Relaxed structures from a DFT study of Ru at the coincidence interface of Cu(001) with TiN(001)

They can include metastable forms and reference structures, such as a clean host or a free molecule. Learned potentials proposed many of the starting structures, and made any amorphous part.

A periodic cell (Cu104N36RuTi36), relaxed in r2SCAN with the first 31 atoms held:
177
Lattice="-7.5849 5.0566 0 -5.0566 -7.5849 0 3.7924 -2.5283 23.6599" pbc="T T T"
Ti -2.956 -7.203 19.231
Ti -5.434 -5.484 19.231
N -3.381 -5.057 19.236
Ti -1.305 -4.626 19.229
Ti -8.009 -3.838 19.235
Ti -3.754 -2.96 19.229
N -1.678 -2.529 19.236
Ti 0.374 -2.102 19.231
N 2.525 -1.682 19.234
Ti -2.104 -0.383 19.231
N -0.001 -0.001 19.191
Ti -4.635 1.309 19.235
N -2.529 1.681 19.234
N -0.866 -6.723 19.313
N 0.861 -4.191 19.315
N -5.921 -3.395 19.315
Ti -6.322 -1.265 19.269
N -4.193 -0.863 19.313
Cu -1.182 -6.408 21.412
Cu 1.172 -3.877 21.412
Cu -6.232 -3.709 21.412
Cu -3.877 -1.178 21.412
Cu -6.346 -6.317 21.674
Cu -3.788 -6.297 21.678
Cu -1.272 -1.289 21.678
Cu 1.286 -1.269 21.674
Cu -1.25 -8.886 21.751
Cu -3.756 -3.778 21.751
Cu -1.303 -3.808 21.751
Cu -3.809 1.3 21.751
Cu -6.322 -1.265 21.855
Cu -10.119 -3.807 1.54
Cu -7.595 -3.799 1.542
Cu -5.055 1.25 1.542
Cu -2.528 1.259 1.541
Cu -7.574 3.786 1.549
Cu -5.067 -6.338 1.552
Cu -5.051 -3.814 1.564
Cu -2.531 -3.805 1.559
Cu -10.105 -1.27 1.565
Cu -7.59 -1.288 1.558
Cu -5.061 -1.264 1.557
Cu -2.542 -1.282 1.565
Cu -7.595 1.263 1.565
Cu -6.33 -5.071 3.329
Cu -11.373 -2.542 3.348
Cu -6.329 -2.548 3.342
Cu -3.798 -2.544 3.349
Cu -1.264 -2.538 3.35
Cu -6.326 -0.014 3.342
Cu -3.79 -0.003 3.345
Cu -1.27 -0.019 3.336
Cu -6.314 2.514 3.331
Cu -3.796 2.514 3.332
Cu -3.793 -5.083 3.355
Cu -8.862 -2.556 3.354
Cu -8.852 -0.02 3.354
Cu -5.075 -6.343 5.123
Cu -10.114 -3.841 5.147
Cu -7.597 -3.833 5.135
Cu -5.078 -3.826 5.118
Cu -2.529 -3.812 5.125
Cu -7.6 -1.298 5.128
Cu -5.063 -1.278 5.11
Cu -2.52 -1.271 5.136
Cu 0.018 -1.283 5.119
Cu -7.566 1.259 5.123
Cu -5.058 1.265 5.128
Cu -2.53 1.271 5.131
Cu -10.128 -1.306 5.162
Cu -3.82 -7.691 6.937
Cu -3.863 -5.101 6.903
Cu -8.856 -2.617 6.924
Cu -6.323 -2.563 6.887
Cu -3.803 -2.569 6.87
Cu -1.198 -2.517 6.901
Cu -8.84 0.001 6.877
Cu -6.332 -0.014 6.894
Cu -3.808 0.013 6.864
Cu -1.253 0.047 6.901
Cu -6.359 -5.068 6.995
Cu -6.278 2.488 7.008
Cu -3.779 2.485 7.026
Cu -2.566 -6.426 8.503
Cu -2.534 -1.171 8.499
Cu -2.516 -3.81 8.553
Cu -5.073 -1.407 8.627
Cu -7.593 -1.172 8.648
Cu -7.545 -3.683 8.719
Cu -5.038 1.065 8.709
Cu -5.138 -6.351 8.774
Cu -5.024 -3.873 8.821
Cu -0.005 -1.258 8.769
Cu -7.584 1.312 8.836
Ru -10.041 -4.025 9.114
Cu -2.635 1.507 9.223
Cu -3.381 -5.165 10.284
Cu -1.679 -2.433 10.275
Cu -6.338 -2.5 10.445
Cu -8.932 -2.035 10.4
Cu -3.76 -0.512 10.39
Cu -3.832 -7.502 10.542
Cu -6.303 -0.074 10.454
Cu -1.307 -0.075 10.578
Cu -5.705 -5.237 10.964
Cu -1.08 -4.664 10.983
Cu -3.973 -2.934 10.987
Cu 0.656 -2.33 10.953
Cu -4.65 1.651 11.04
Cu -8.046 -4.152 11.056
Ti -5.055 -7.569 12.991
N -2.957 -7.154 12.989
N -5.486 -5.46 12.986
Ti -3.364 -5.092 12.965
N -1.254 -4.632 12.982
Ti -10.124 -4.12 12.974
N -8.011 -3.782 13.011
Ti -5.915 -3.343 13.021
N -3.801 -2.936 12.981
Ti -1.686 -2.481 12.953
N 0.431 -2.104 12.976
Ti -8.375 -1.666 12.987
N -6.32 -1.258 13.019
Ti -4.265 -0.84 12.976
N -2.092 -0.409 12.971
Ti -6.732 0.825 13.022
N -4.624 1.27 12.999
Ti -2.516 1.613 13
N -5.057 -7.579 15.022
N -7.583 -5.899 15.03
N -3.369 -5.051 15.02
N -10.115 -4.205 15.028
N -1.686 -2.523 15.016
N -4.216 -0.84 15.048
Ti -2.938 -7.151 15.086
Ti -5.477 -5.466 15.068
Ti -1.272 -4.624 15.067
Ti -8.014 -3.794 15.07
N -5.9 -3.367 15.061
Ti -3.786 -2.946 15.066
Ti 0.424 -2.104 15.064
N -8.424 -1.677 15.051
Ti -6.318 -1.259 15.115
Ti -2.117 -0.429 15.08
N -6.742 0.849 15.056
Ti -4.633 1.28 15.069
Ti -2.533 -9.262 17.158
N -2.948 -7.162 17.195
Ti -0.838 -6.739 17.186
N -5.476 -5.474 17.186
Ti -3.366 -5.062 17.157
N -1.263 -4.632 17.19
Ti 0.844 -4.216 17.18
N -8.004 -3.79 17.198
Ti -5.899 -3.362 17.183
N -3.794 -2.948 17.189
Ti -1.693 -2.518 17.156
N 0.417 -2.106 17.184
N -6.321 -1.261 17.236
Ti -4.219 -0.843 17.186
N -2.11 -0.418 17.191
Ti -0.001 -0.001 17.154
N -4.639 1.266 17.195
Ti -2.528 1.679 17.156
Cu -2.514 -7.566 23.397
Cu 0.003 -7.617 23.434
Cu -2.509 -5.092 23.439
Cu -0.029 -5.066 23.433
Cu -7.554 -5.04 23.433
Cu -5.082 -5.048 23.396
Cu 2.492 -2.557 23.433
Cu -5.034 -2.531 23.433
Cu -2.553 -2.506 23.44
Cu 0.021 -2.548 23.398
Cu -5.061 0.018 23.436
Cu -2.546 -0.031 23.394
Cu -0.003 -0.006 23.421

A periodic cell (Cu104N36RuTi36), relaxed in r2SCAN with the first 31 atoms held:
177
Lattice="-7.5849 5.0566 0 -5.0566 -7.5849 0 3.7924 -2.5283 23.6599" pbc="T T T"
Ti -2.956 -7.203 19.231
Ti -5.434 -5.484 19.231
N -3.381 -5.057 19.236
Ti -1.305 -4.626 19.229
Ti -8.009 -3.838 19.235
Ti -3.754 -2.96 19.229
N -1.678 -2.529 19.236
Ti 0.374 -2.102 19.231
N 2.525 -1.682 19.234
Ti -2.104 -0.383 19.231
N -0.001 -0.001 19.191
Ti -4.635 1.309 19.235
N -2.529 1.681 19.234
N -0.866 -6.723 19.313
N 0.861 -4.191 19.315
N -5.921 -3.395 19.315
Ti -6.322 -1.265 19.269
N -4.193 -0.863 19.313
Cu -1.182 -6.408 21.412
Cu 1.172 -3.877 21.412
Cu -6.232 -3.709 21.412
Cu -3.877 -1.178 21.412
Cu -6.346 -6.317 21.674
Cu -3.788 -6.297 21.678
Cu -1.272 -1.289 21.678
Cu 1.286 -1.269 21.674
Cu -1.25 -8.886 21.751
Cu -3.756 -3.778 21.751
Cu -1.303 -3.808 21.751
Cu -3.809 1.3 21.751
Cu -6.322 -1.265 21.855
Cu -5.062 -6.324 1.543
Cu -10.111 -3.793 1.533
Cu -7.588 -3.784 1.533
Cu -5.049 1.262 1.535
Cu -2.522 1.274 1.531
Cu -7.571 3.802 1.544
Cu -5.046 -3.798 1.557
Cu -2.525 -3.79 1.554
Cu -10.097 -1.254 1.558
Cu -7.579 -1.272 1.55
Cu -2.538 -1.267 1.56
Cu -5.056 -1.248 1.551
Cu -7.588 1.275 1.56
Cu -6.324 -5.05 3.317
Cu -3.787 -5.059 3.34
Cu -8.843 -5.05 3.32
Cu -11.363 -2.522 3.332
Cu -8.848 -2.534 3.341
Cu -6.317 -2.526 3.337
Cu -3.79 -2.52 3.343
Cu -1.258 -2.516 3.338
Cu -8.84 0.002 3.344
Cu -6.312 0.008 3.338
Cu -3.778 0.022 3.337
Cu -1.265 0.003 3.329
Cu -6.306 2.534 3.319
Cu -5.067 -6.312 5.097
Cu -10.107 -3.814 5.128
Cu -7.581 -3.811 5.121
Cu -5.063 -3.802 5.109
Cu -2.52 -3.784 5.111
Cu -10.118 -1.269 5.132
Cu -7.576 -1.259 5.116
Cu 0.024 -1.261 5.101
Cu -5.041 -1.244 5.103
Cu -2.51 -1.243 5.133
Cu -7.558 1.287 5.109
Cu -5.044 1.299 5.12
Cu -2.521 1.297 5.128
Cu -3.815 -7.64 6.886
Cu -3.846 -5.076 6.891
Cu -8.837 -2.57 6.854
Cu -6.295 -2.534 6.857
Cu -3.786 -2.542 6.865
Cu -1.189 -2.494 6.893
Cu -8.834 0.036 6.863
Cu -6.305 0.043 6.884
Cu -3.794 0.063 6.871
Cu -1.228 0.072 6.888
Cu -8.838 -5.053 7.022
Cu -6.345 -5.05 6.98
Cu -6.274 2.536 6.992
Cu -2.534 -6.431 8.473
Cu -2.502 -1.13 8.474
Cu -2.52 -3.784 8.563
Cu -5.05 -1.343 8.602
Cu -7.563 -1.171 8.574
Cu -7.56 -3.657 8.66
Cu -5.047 1.164 8.731
Cu -5.091 -6.332 8.763
Cu -5.018 -3.845 8.802
Cu 0.062 -1.237 8.762
Cu -7.603 1.327 8.812
Cu -9.998 -3.992 9.143
Cu -2.626 1.526 9.22
Cu -3.368 -5.189 10.264
Cu -1.675 -2.369 10.259
Cu -6.284 -2.482 10.412
Cu -8.877 -1.914 10.385
Cu -3.727 -0.538 10.389
Cu -6.347 -0.066 10.418
Cu -1.246 -0.041 10.534
Cu -3.75 -7.538 10.566
Cu 0.644 -2.381 10.942
Cu -5.692 -5.214 10.951
Cu -1.109 -4.577 11
Cu -3.929 -2.963 10.986
Ru -8.089 -4.114 11.111
Cu -4.666 1.553 11.085
Ti -2.519 1.614 12.944
N -2.975 -7.174 12.984
N -5.478 -5.483 12.999
Ti -3.376 -5.105 12.957
N -1.26 -4.645 12.989
Ti -10.142 -4.143 12.967
Ti -5.904 -3.35 12.995
N -3.805 -2.949 12.984
Ti -1.696 -2.494 12.964
N 0.432 -2.122 12.977
Ti -8.387 -1.671 12.969
N -6.327 -1.27 13.022
Ti -4.269 -0.858 12.994
N -2.097 -0.422 12.981
Ti -0.008 -0.006 12.993
Ti -6.731 0.809 13.025
N -4.644 1.232 13.046
N -8.011 -3.793 13.06
N -3.373 -5.061 15.018
Ti -8.012 -3.803 15.043
N -1.691 -2.533 15.018
N -0.004 -0.006 15.027
N -2.529 1.679 15.026
N -5.062 3.374 15.032
Ti -2.943 -7.161 15.088
Ti -5.486 -5.472 15.072
Ti -1.277 -4.636 15.065
N -5.903 -3.375 15.058
Ti -3.79 -2.961 15.067
Ti 0.415 -2.119 15.066
N -8.43 -1.685 15.05
Ti -6.328 -1.274 15.123
N -4.219 -0.852 15.055
Ti -2.119 -0.434 15.084
N -6.747 0.838 15.065
Ti -4.629 1.275 15.078
N -2.95 -7.166 17.193
Ti -0.84 -6.744 17.191
N -5.478 -5.479 17.187
Ti -3.373 -5.072 17.159
N -1.266 -4.637 17.19
Ti 0.845 -4.225 17.184
N -8.007 -3.794 17.185
Ti -5.9 -3.366 17.193
N -3.797 -2.953 17.19
Ti -1.693 -2.519 17.156
N 0.417 -2.112 17.185
Ti 2.517 -1.68 17.169
N -6.324 -1.266 17.239
Ti -4.225 -0.845 17.183
N -2.113 -0.42 17.193
Ti 0.001 0.001 17.152
N -4.64 1.263 17.2
Ti -2.525 1.673 17.17
Cu -5.056 -7.583 23.417
Cu -2.511 -7.559 23.392
Cu 0.004 -7.609 23.43
Cu -2.505 -5.085 23.435
Cu -0.024 -5.057 23.43
Cu -7.549 -5.032 23.428
Cu -5.079 -5.04 23.393
Cu 2.496 -2.551 23.431
Cu -5.03 -2.523 23.43
Cu -2.551 -2.498 23.433
Cu 0.024 -2.542 23.394
Cu -5.06 0.025 23.433
Cu -2.544 -0.024 23.393

A periodic cell (Cu104N36RuTi36, net moment 0.8 μB), relaxed in r2SCAN with the first 31 atoms held:
177
Lattice="-7.5849 5.0566 0 -5.0566 -7.5849 0 3.7924 -2.5283 23.6599" pbc="T T T"
Ti -2.956 -7.203 19.231
Ti -5.434 -5.484 19.231
N -3.381 -5.057 19.236
Ti -1.305 -4.626 19.229
Ti -8.009 -3.838 19.235
Ti -3.754 -2.96 19.229
N -1.678 -2.529 19.236
Ti 0.374 -2.102 19.231
N 2.525 -1.682 19.234
Ti -2.104 -0.383 19.231
N -0.001 -0.001 19.191
Ti -4.635 1.309 19.235
N -2.529 1.681 19.234
N -0.866 -6.723 19.313
N 0.861 -4.191 19.315
N -5.921 -3.395 19.315
Ti -6.322 -1.265 19.269
N -4.193 -0.863 19.313
Cu -1.182 -6.408 21.412
Cu 1.172 -3.877 21.412
Cu -6.232 -3.709 21.412
Cu -3.877 -1.178 21.412
Cu -6.346 -6.317 21.674
Cu -3.788 -6.297 21.678
Cu -1.272 -1.289 21.678
Cu 1.286 -1.269 21.674
Cu -1.25 -8.886 21.751
Cu -3.756 -3.778 21.751
Cu -1.303 -3.808 21.751
Cu -3.809 1.3 21.751
Cu -6.322 -1.265 21.855
Cu -5.075 -6.329 1.542
Cu -10.125 -3.802 1.534
Cu -7.6 -3.792 1.538
Cu -5.059 1.257 1.534
Cu -2.537 1.266 1.535
Cu -7.583 3.794 1.544
Cu -5.058 -3.804 1.558
Cu -2.537 -3.794 1.553
Cu -10.109 -1.259 1.558
Cu -7.59 -1.278 1.551
Cu -5.067 -1.254 1.55
Cu -2.55 -1.271 1.559
Cu -7.598 1.271 1.56
Cu -6.342 -5.062 3.319
Cu -3.805 -5.067 3.338
Cu -11.382 -2.53 3.329
Cu -8.868 -2.546 3.335
Cu -6.333 -2.535 3.335
Cu -3.808 -2.525 3.343
Cu -1.277 -2.521 3.341
Cu -8.855 -0.006 3.341
Cu -6.328 0.001 3.339
Cu -3.799 0.009 3.344
Cu -1.282 -0.005 3.329
Cu -6.322 2.526 3.324
Cu -3.806 2.522 3.327
Cu -5.087 -6.325 5.104
Cu -10.127 -3.816 5.129
Cu -7.606 -3.825 5.12
Cu -5.09 -3.811 5.104
Cu -2.544 -3.795 5.106
Cu -10.136 -1.281 5.129
Cu -7.6 -1.28 5.105
Cu -5.07 -1.261 5.117
Cu 0.003 -1.264 5.104
Cu -2.538 -1.247 5.14
Cu -7.585 1.277 5.106
Cu -5.065 1.283 5.128
Cu -2.541 1.279 5.134
Cu -3.824 -7.64 6.905
Cu -3.871 -5.081 6.881
Cu -8.851 -2.576 6.873
Cu -6.335 -2.57 6.88
Cu -3.818 -2.556 6.858
Cu -1.23 -2.509 6.884
Cu -8.858 0.02 6.858
Cu -6.35 0.01 6.871
Cu -1.248 0.048 6.899
Cu -3.824 0.053 6.905
Cu -6.369 -5.071 6.979
Cu -6.324 2.531 6.966
Cu -3.811 2.521 7.012
Cu -2.535 -6.382 8.482
Cu -2.525 -1.173 8.488
Cu -2.568 -3.783 8.561
Cu -5.08 -1.384 8.611
Cu -7.577 -1.201 8.609
Cu -7.61 -3.715 8.698
Cu -5.091 -6.36 8.761
Cu -5.054 -3.877 8.796
Cu 0.016 -1.271 8.76
Ru -5.122 1.202 8.809
Cu -7.674 1.273 8.804
Cu -10.074 -3.858 9.001
Cu -2.572 1.448 9.126
Cu -3.398 -5.187 10.277
Cu -1.664 -2.415 10.275
Cu -6.342 -2.565 10.406
Cu -8.904 -2.021 10.383
Cu -3.751 -0.541 10.377
Cu -3.801 -7.534 10.544
Cu -6.362 -0.149 10.517
Cu -1.278 -0.073 10.563
Cu -5.723 -5.22 10.939
Cu 0.714 -2.428 10.891
Cu -1.128 -4.651 10.993
Cu -8.061 -4.193 11.033
Cu -3.957 -2.954 10.979
Cu -4.614 1.533 11.155
N -2.96 -7.171 12.974
N -5.486 -5.47 12.975
Ti -3.366 -5.1 12.962
N -1.251 -4.64 12.986
Ti -10.127 -4.13 13.018
N -8.018 -3.796 13.001
Ti -5.91 -3.346 13.014
N -3.798 -2.945 12.982
Ti -1.685 -2.483 12.952
N 0.442 -2.122 12.955
Ti -8.367 -1.68 12.972
N -6.312 -1.259 13.006
Ti -4.255 -0.86 12.999
N -2.086 -0.414 12.974
Ti 0.004 -0.006 12.988
Ti -6.735 0.828 13.04
Ti -2.493 1.613 13.019
N -4.613 1.26 13.061
N -7.575 -5.901 15.04
N -3.368 -5.057 15.018
N -10.113 -4.207 15.038
N -1.684 -2.53 15.016
N 0.003 -0.001 15.025
Ti -2.935 -7.148 15.082
Ti -5.467 -5.475 15.068
Ti -1.275 -4.636 15.064
Ti -8.008 -3.796 15.071
N -5.896 -3.373 15.058
Ti -3.782 -2.959 15.067
Ti 0.418 -2.109 15.068
N -8.422 -1.684 15.05
Ti -6.322 -1.264 15.115
N -4.213 -0.85 15.053
Ti -2.113 -0.432 15.086
N -6.742 0.843 15.066
Ti -4.625 1.271 15.089
Ti -2.533 -9.262 17.158
N -2.947 -7.164 17.192
Ti -0.834 -6.741 17.188
N -5.473 -5.476 17.186
Ti -3.366 -5.066 17.156
N -1.263 -4.635 17.189
Ti 0.841 -4.22 17.183
N -8.003 -3.791 17.198
Ti -5.902 -3.364 17.183
N -3.794 -2.951 17.19
Ti -1.688 -2.519 17.157
N 0.418 -2.109 17.186
N -6.32 -1.265 17.236
Ti -4.218 -0.848 17.187
N -2.109 -0.422 17.193
Ti -0.001 -0.004 17.154
N -4.637 1.263 17.202
Ti -2.52 1.677 17.16
Cu -2.518 -7.563 23.394
Cu -0.001 -7.61 23.432
Cu -2.511 -5.088 23.435
Cu -0.032 -5.061 23.429
Cu -7.556 -5.036 23.432
Cu -5.085 -5.042 23.394
Cu 2.489 -2.554 23.43
Cu -5.036 -2.527 23.431
Cu -2.556 -2.5 23.434
Cu 0.018 -2.545 23.393
Cu -5.066 0.023 23.433
Cu -2.55 -0.027 23.392
Cu -0.005 -0.001 23.418

A periodic cell (Cu105N36RuTi36), relaxed in r2SCAN with the first 31 atoms held:
178
Lattice="-7.5849 5.0566 0 -5.0566 -7.5849 0 3.7924 -2.5283 23.6599" pbc="T T T"
Ti -2.956 -7.203 19.231
Ti -5.434 -5.484 19.231
N -3.381 -5.057 19.236
Ti -1.305 -4.626 19.229
Ti -8.009 -3.838 19.235
Ti -3.754 -2.96 19.229
N -1.678 -2.529 19.236
Ti 0.374 -2.102 19.231
N 2.525 -1.682 19.234
Ti -2.104 -0.383 19.231
N -0.001 -0.001 19.191
Ti -4.635 1.309 19.235
N -2.529 1.681 19.234
N -0.866 -6.723 19.313
N 0.861 -4.191 19.315
N -5.921 -3.395 19.315
Ti -6.322 -1.265 19.269
N -4.193 -0.863 19.313
Cu -1.182 -6.408 21.412
Cu 1.172 -3.877 21.412
Cu -6.232 -3.709 21.412
Cu -3.877 -1.178 21.412
Cu -6.346 -6.317 21.674
Cu -3.788 -6.297 21.678
Cu -1.272 -1.289 21.678
Cu 1.286 -1.269 21.674
Cu -1.25 -8.886 21.751
Cu -3.756 -3.778 21.751
Cu -1.303 -3.808 21.751
Cu -3.809 1.3 21.751
Cu -6.322 -1.265 21.855
Cu -5.081 -6.336 1.506
Cu -10.131 -3.803 1.506
Cu -7.597 -3.791 1.507
Cu -5.063 -3.81 1.533
Cu -2.54 -3.799 1.525
Cu -10.112 -1.265 1.526
Cu -7.589 -1.283 1.521
Cu -5.072 -1.258 1.52
Cu -2.552 -1.275 1.524
Cu -7.599 1.27 1.532
Cu -5.066 1.253 1.508
Cu -2.535 1.26 1.503
Cu -7.586 3.794 1.51
Cu -6.341 -5.075 3.281
Cu -3.811 -5.089 3.286
Cu -11.398 -2.534 3.292
Cu -8.872 -2.54 3.286
Cu -6.336 -2.535 3.306
Cu -3.817 -2.533 3.292
Cu -1.28 -2.515 3.289
Cu -8.852 -0.012 3.289
Cu -6.333 -0.009 3.305
Cu -3.8 -0.003 3.289
Cu -1.278 -0.011 3.295
Cu -6.336 2.529 3.286
Cu -3.808 2.52 3.259
Cu -7.639 -3.833 5.03
Cu -5.07 -3.841 5.033
Cu -2.549 -3.812 5.015
Cu -7.61 1.286 5.038
Cu -5.045 1.295 5.032
Cu -5.086 -6.341 5.086
Cu -10.13 -3.807 5.058
Cu -10.133 -1.284 5.064
Cu -7.622 -1.279 5.079
Cu -5.059 -1.268 5.079
Cu -2.549 -1.267 5.066
Cu -0.008 -1.266 5.091
Cu -2.554 1.267 5.061
Cu -6.35 -2.647 6.725
Cu -6.328 0.099 6.725
Cu -6.411 -5.074 6.847
Cu -3.807 -5.071 6.841
Cu -3.769 -2.595 6.797
Cu -1.302 -2.558 6.822
Cu -8.921 0.029 6.811
Cu -1.335 -0.007 6.838
Cu -3.806 0.064 6.843
Cu -3.772 -7.603 6.853
Cu -8.886 -2.605 6.855
Cu -6.28 2.529 6.864
Cu -3.826 2.531 6.956
Cu -5.155 -1.348 8.293
Cu -7.52 -1.203 8.29
Cu -5.157 -6.305 8.466
Cu 0.007 -1.319 8.457
Cu -2.497 -6.393 8.619
Cu -5.013 -3.842 8.649
Cu -2.608 -1.23 8.584
Cu -7.536 -3.764 8.707
Cu -2.548 -3.813 8.73
Cu -5.162 1.225 8.719
Cu -7.668 1.275 8.655
Cu -2.69 1.273 8.899
Cu -10.033 -3.816 8.992
Cu -3.788 -5.323 10.281
Cu -1.298 -2.315 10.264
Cu -8.323 -1.758 10.294
Cu -4.327 -0.771 10.285
Cu -4.948 -7.608 10.353
Cu -6.075 -2.562 10.354
Cu -6.584 0.004 10.366
Cu -6.201 -5.279 10.538
Cu -6.505 2.681 10.613
Cu -1.447 -4.621 10.972
Cu -3.628 -2.99 10.969
Cu -2.777 -7.465 11.109
Cu -8.217 -3.979 11.062
Ru -2.174 -0.135 11.129
Cu -4.43 1.465 11.06
Ti -5.033 -7.57 12.978
N -2.948 -7.172 13.036
Ti -7.532 -5.864 13.001
N -5.463 -5.45 13.028
Ti -3.401 -5.055 12.991
N -1.257 -4.634 12.985
N -7.998 -3.804 13.038
Ti -5.889 -3.376 12.988
N -3.79 -2.947 12.994
Ti -1.64 -2.528 12.965
N 0.438 -2.121 12.994
Ti -8.355 -1.67 12.99
N -6.315 -1.263 13.032
Ti -4.281 -0.85 12.972
Ti -6.74 0.848 12.989
Ti -5.089 3.334 13.05
N -2.1 -0.417 13.065
N -4.639 1.273 13.052
N -5.051 -7.585 15.037
N -3.362 -5.053 15.035
N -1.682 -2.53 15.03
Ti -2.107 -0.425 15.041
Ti -2.936 -7.16 15.077
N -7.576 -5.899 15.059
Ti -5.469 -5.472 15.104
Ti -1.263 -4.641 15.073
Ti -8.003 -3.779 15.093
N -5.893 -3.366 15.059
Ti -3.782 -2.934 15.078
Ti 0.412 -2.111 15.099
N -8.421 -1.683 15.057
Ti -6.321 -1.264 15.116
N -4.214 -0.846 15.056
N -6.743 0.84 15.058
Ti -4.623 1.25 15.094
N -5.054 3.367 15.063
Ti -5.053 -7.585 17.168
N -2.944 -7.164 17.194
Ti -0.827 -6.739 17.194
Ti -7.573 -5.896 17.177
N -5.473 -5.476 17.203
Ti -3.376 -5.055 17.163
N -1.263 -4.635 17.194
Ti 0.845 -4.215 17.19
N -8.003 -3.791 17.205
Ti -5.892 -3.369 17.19
N -3.791 -2.948 17.195
Ti -1.682 -2.526 17.168
N 0.416 -2.108 17.198
Ti 2.516 -1.693 17.164
N -6.318 -1.263 17.237
Ti -4.23 -0.848 17.202
N -2.109 -0.42 17.177
N -4.635 1.26 17.207
Cu -2.519 -7.563 23.378
Cu -0.003 -7.613 23.413
Cu -2.51 -5.092 23.418
Cu -0.035 -5.065 23.415
Cu -7.555 -5.036 23.414
Cu -5.085 -5.045 23.378
Cu 2.484 -2.558 23.41
Cu -5.036 -2.529 23.417
Cu -2.56 -2.5 23.419
Cu 0.015 -2.546 23.378
Cu -5.066 0.021 23.417
Cu -2.551 -0.029 23.375
Cu -0.007 -0.002 23.404
